Relaxed crystal structures

Mg5O3 (R-3m), relaxed in r2SCAN:
{"group": "R-3m", "cell": {"a": 3.022, "c": 37.223}, "sites": [["Mg", "3a", 0, 0, 0], ["Mg", "6c", 0, 0, 0.1991], ["Mg", "6c", 0, 0, 0.4018], ["O", "3b", 0, 0, 0.5], ["O", "6c", 0, 0, 0.1019]]}

Mg5O3 (I4/mmm), relaxed in r2SCAN:
{"group": "I4/mmm", "cell": {"a": 3.006, "c": 21.772}, "sites": [["Mg", "2a", 0, 0, 0], ["O", "2b", 0, 0, 0.5], ["O", "4e", 0, 0, 0.0962], ["Mg", "4e", 0, 0, 0.4038], ["Mg", "4e", 0, 0, 0.1998]]}

Mg5O3 (P-3m1), relaxed in r2SCAN:
{"group": "P-3m1", "cell": {"a": 3.007, "c": 125.932}, "sites": [["Mg", "1a", 0, 0, 0], ["Mg", "2d", "1/3", "2/3", 0.0192], ["Mg", "2d", "2/3", "1/3", 0.0384], ["Mg", "2c", 0, 0, 0.0576], ["Mg", "2d", "1/3", "2/3", 0.0768], ["Mg", "2d", "2/3", "1/3", 0.096], ["Mg", "2c", 0, 0, 0.1152], ["Mg", "2d", "1/3", "2/3", 0.1344], ["Mg", "2d", "2/3", "1/3", 0.1536], ["Mg", "2c", 0, 0, 0.1728], ["Mg", "2d", "1/3", "2/3", 0.192], ["Mg", "2d", "2/3", "1/3", 0.2112], ["Mg", "2c", 0, 0, 0.2304], ["Mg", "2d", "1/3", "2/3", 0.2496], ["Mg", "2d", "2/3", "1/3", 0.2688], ["Mg", "2c", 0, 0, 0.2883], ["Mg", "2d", "1/3", "2/3", 0.3091], ["Mg", "2c", 0, 0, 0.3302], ["Mg", "2d", "1/3", "2/3", 0.3515], ["Mg", "2c", 0, 0, 0.3727], ["Mg", "2d", "1/3", "2/3", 0.394], ["Mg", "2c", 0, 0, 0.4152], ["Mg", "2d", "1/3", "2/3", 0.4364], ["Mg", "2c", 0, 0, 0.4576], ["Mg", "2d", "1/3", "2/3", 0.4788], ["Mg", "1b", 0, 0, 0.5], ["O", "2d", "2/3", "1/3", 0.0096], ["O", "2c", 0, 0, 0.0288], ["O", "2d", "1/3", "2/3", 0.048], ["O", "2d", "2/3", "1/3", 0.0672], ["O", "2c", 0, 0, 0.0864], ["O", "2d", "1/3", "2/3", 0.1056], ["O", "2d", "2/3", "1/3", 0.1248], ["O", "2c", 0, 0, 0.144], ["O", "2d", "1/3", "2/3", 0.1632], ["O", "2d", "2/3", "1/3", 0.1824], ["O", "2c", 0, 0, 0.2016], ["O", "2d", "1/3", "2/3", 0.2208], ["O", "2d", "2/3", "1/3", 0.24], ["O", "2c", 0, 0, 0.2592], ["O", "2d", "1/3", "2/3", 0.2784]]}

Mg5O3 (P4/nmm), relaxed in r2SCAN:
{"group": "P4/nmm", "origin": 2, "cell": {"a": 2.999, "c": 110.429}, "sites": [["O", "2c", 0.25, 0.25, 0.0095], ["O", "2c", 0.75, 0.75, 0.0284], ["O", "2c", 0.25, 0.25, 0.0474], ["O", "2c", 0.75, 0.75, 0.0663], ["O", "2c", 0.25, 0.25, 0.0852], ["O", "2c", 0.75, 0.75, 0.1042], ["O", "2c", 0.25, 0.25, 0.1231], ["O", "2c", 0.75, 0.75, 0.1421], ["O", "2c", 0.25, 0.25, 0.161], ["O", "2c", 0.75, 0.75, 0.1799], ["O", "2c", 0.25, 0.25, 0.1989], ["O", "2c", 0.75, 0.75, 0.2178], ["O", "2c", 0.25, 0.25, 0.2367], ["O", "2c", 0.75, 0.75, 0.2557], ["O", "2c", 0.25, 0.25, 0.2747], ["Mg", "2c", 0.75, 0.75, 0.0095], ["Mg", "2c", 0.25, 0.25, 0.0284], ["Mg", "2c", 0.75, 0.75, 0.0474], ["Mg", "2c", 0.25, 0.25, 0.0663], ["Mg", "2c", 0.75, 0.75, 0.0852], ["Mg", "2c", 0.25, 0.25, 0.1042], ["Mg", "2c", 0.75, 0.75, 0.1231], ["Mg", "2c", 0.25, 0.25, 0.1421], ["Mg", "2c", 0.75, 0.75, 0.161], ["Mg", "2c", 0.25, 0.25, 0.1799], ["Mg", "2c", 0.75, 0.75, 0.1989], ["Mg", "2c", 0.25, 0.25, 0.2178], ["Mg", "2c", 0.75, 0.75, 0.2367], ["Mg", "2c", 0.25, 0.25, 0.2557], ["Mg", "2c", 0.75, 0.75, 0.2747], ["Mg", "2c", 0.25, 0.25, 0.2957], ["Mg", "2c", 0.75, 0.75, 0.317], ["Mg", "2c", 0.25, 0.25, 0.3386], ["Mg", "2c", 0.75, 0.75, 0.3602], ["Mg", "2c", 0.25, 0.25, 0.3818], ["Mg", "2c", 0.75, 0.75, 0.4033], ["Mg", "2c", 0.25, 0.25, 0.4248], ["Mg", "2c", 0.75, 0.75, 0.4463], ["Mg", "2c", 0.25, 0.25, 0.4678], ["Mg", "2c", 0.75, 0.75, 0.4892]]}

Mg5O3 (Immm), relaxed in r2SCAN:
{"group": "Immm", "cell": {"a": 3.014, "b": 15.079, "c": 4.315}, "sites": [["Mg", "2a", 0, 0, 0], ["Mg", "4g", 0, 0.2026, 0], ["Mg", "4g", 0, 0.4008, 0], ["O", "2c", 0, 0, 0.5], ["O", "4h", 0, 0.2011, 0.5]]}

Mg5O3 (R3m), relaxed in r2SCAN:
{"group": "R3m", "cell": {"a": 3.013, "c": 112.876}, "sites": [["Mg", "3a", 0, 0, 0], ["Mg", "3a", 0, 0, 0.0447], ["Mg", "3a", 0, 0, 0.0917], ["Mg", "3a", 0, 0, 0.1387], ["Mg", "3a", 0, 0, 0.1835], ["Mg", "3a", 0, 0, 0.2477], ["Mg", "3a", 0, 0, 0.3119], ["Mg", "3a", 0, 0, 0.4951], ["Mg", "3a", 0, 0, 0.5596], ["Mg", "3a", 0, 0, 0.6238], ["Mg", "3a", 0, 0, 0.6884], ["Mg", "3a", 0, 0, 0.7347], ["Mg", "3a", 0, 0, 0.782], ["Mg", "3a", 0, 0, 0.8715], ["Mg", "3a", 0, 0, 0.9358], ["O", "3a", 0, 0, 0.2156], ["O", "3a", 0, 0, 0.2798], ["O", "3a", 0, 0, 0.344], ["O", "3a", 0, 0, 0.5275], ["O", "3a", 0, 0, 0.5917], ["O", "3a", 0, 0, 0.656], ["O", "3a", 0, 0, 0.8395], ["O", "3a", 0, 0, 0.9037], ["O", "3a", 0, 0, 0.9679]]}
